Relaxed structures: Pm-3n V3Sn(110) on P21/m TiS3(001)

1 cell of V3Sn(110) on 2 of TiS3(001), with [001] along [100]; the film is strained by +1.2% and −2.3% in the plane and +1.1% along its normal. The learned potential PET-MAD placed the film on the substrate, for up to three pairs of terminations. DFT then relaxed up to 6 Å on each side of the interface, with the rest of the substrate held and the rest of the film rigid, and the same atoms of each slab alone.

The interface (36 S, 8 Sn, 12 Ti and 24 V atoms), relaxed in r2SCAN+rVV10:
80
Lattice="0 4.9879 0 -6.8057 0 0 0 0 51.2" pbc="T T F"
S -5.961 1.92 6.891
S -2.558 1.92 6.891
S -5.95 4.876 6.887
S -2.547 4.876 6.887
Ti -4.253 0.905 8.387
Ti -0.851 0.905 8.387
S -4.253 3.399 9.287
S -0.85 3.399 9.287
S -5.954 0.9 10.151
S -2.551 0.9 10.151
Ti -5.955 3.394 11.047
Ti -2.552 3.394 11.047
S -4.253 2.369 12.536
S -0.851 2.369 12.536
S -4.253 4.398 12.563
S -0.851 4.398 12.563
S -5.955 1.03 15.597
S -2.552 1.03 15.597
S -5.955 3.06 15.624
S -2.552 3.06 15.624
Ti -4.253 2.034 17.113
Ti -0.851 2.034 17.113
S -4.253 4.532 18.01
S -0.851 4.532 18.01
S -5.955 2.034 18.886
S -2.552 2.034 18.886
Ti -5.955 4.531 19.783
Ti -2.552 4.531 19.783
S -4.253 0.547 21.299
S -0.851 0.547 21.299
S -4.253 3.506 21.272
S -0.851 3.506 21.272
S -5.955 2.167 24.334
S -2.552 2.167 24.334
S -5.955 4.196 24.361
S -2.552 4.196 24.361
Ti -4.253 3.171 25.85
Ti -0.851 3.171 25.85
S -4.278 0.644 26.721
S -0.802 0.68 26.792
S -2.566 3.174 27.588
S -5.948 3.195 27.685
Ti -2.61 0.726 28.405
Ti -5.862 0.715 28.586
S -4.093 1.681 29.945
S -0.895 1.758 30.155
S -2.096 4.28 30.302
S -6.063 4.282 30.704
V -5.791 2.069 31.308
V -3.942 4.73 31.308
V -1.361 3.092 32.12
V -1.339 0.633 32.152
V -3.887 1.848 32.914
V -5.65 4.385 33.048
Sn -6.459 1.893 33.919
Sn -3.07 4.351 33.873
V -2.264 1.859 34.716
V -0.499 4.384 34.747
V -4.79 0.581 35.616
V -4.74 3.093 35.626
V -0.493 1.8 36.503
V -2.268 4.295 36.499
Sn -3.074 1.804 37.361
Sn -6.476 4.3 37.368
V -5.659 1.807 38.258
V -3.884 4.299 38.258
V -1.379 0.559 39.126
V -1.377 3.052 39.125
V -3.89 1.807 39.999
V -5.661 4.299 40.003
Sn -6.484 1.805 40.847
Sn -3.071 4.3 40.851
V -2.201 1.807 41.809
V -0.548 4.301 41.808
V -4.776 3.05 42.55
V -4.782 0.559 42.551
V -0.437 1.8 43.47
V -2.305 4.299 43.471
Sn -3.11 1.805 44.411
Sn -6.445 4.295 44.412

The strained slab of Pm-3n V3Sn(110) alone (8 Sn and 24 V atoms), relaxed in r2SCAN+rVV10:
32
Lattice="0 4.9879 0 -6.8057 0 0 0 0 26.88" pbc="T T F"
V -5.777 1.776 6.867
V -3.823 4.258 6.866
V -1.375 0.551 7.777
V -1.375 3.014 7.777
V -3.926 1.783 8.144
V -5.631 4.274 8.156
Sn -6.385 1.78 9.433
Sn -3.162 4.277 9.425
V -2.186 1.783 10.25
V -0.554 4.274 10.255
V -4.774 0.537 11.209
V -4.774 3.026 11.208
V -0.479 1.783 11.995
V -2.256 4.275 11.99
Sn -3.071 1.781 12.887
Sn -6.473 4.276 12.895
V -5.656 1.783 13.784
V -3.881 4.275 13.784
V -1.375 0.535 14.652
V -1.374 3.029 14.652
V -3.887 1.783 15.525
V -5.657 4.276 15.529
Sn -6.48 1.782 16.373
Sn -3.068 4.276 16.377
V -2.198 1.783 17.335
V -0.544 4.278 17.334
V -4.778 0.536 18.077
V -4.772 3.027 18.076
V -0.434 1.776 18.997
V -2.302 4.276 18.997
Sn -3.107 1.782 19.938
Sn -6.441 4.271 19.938
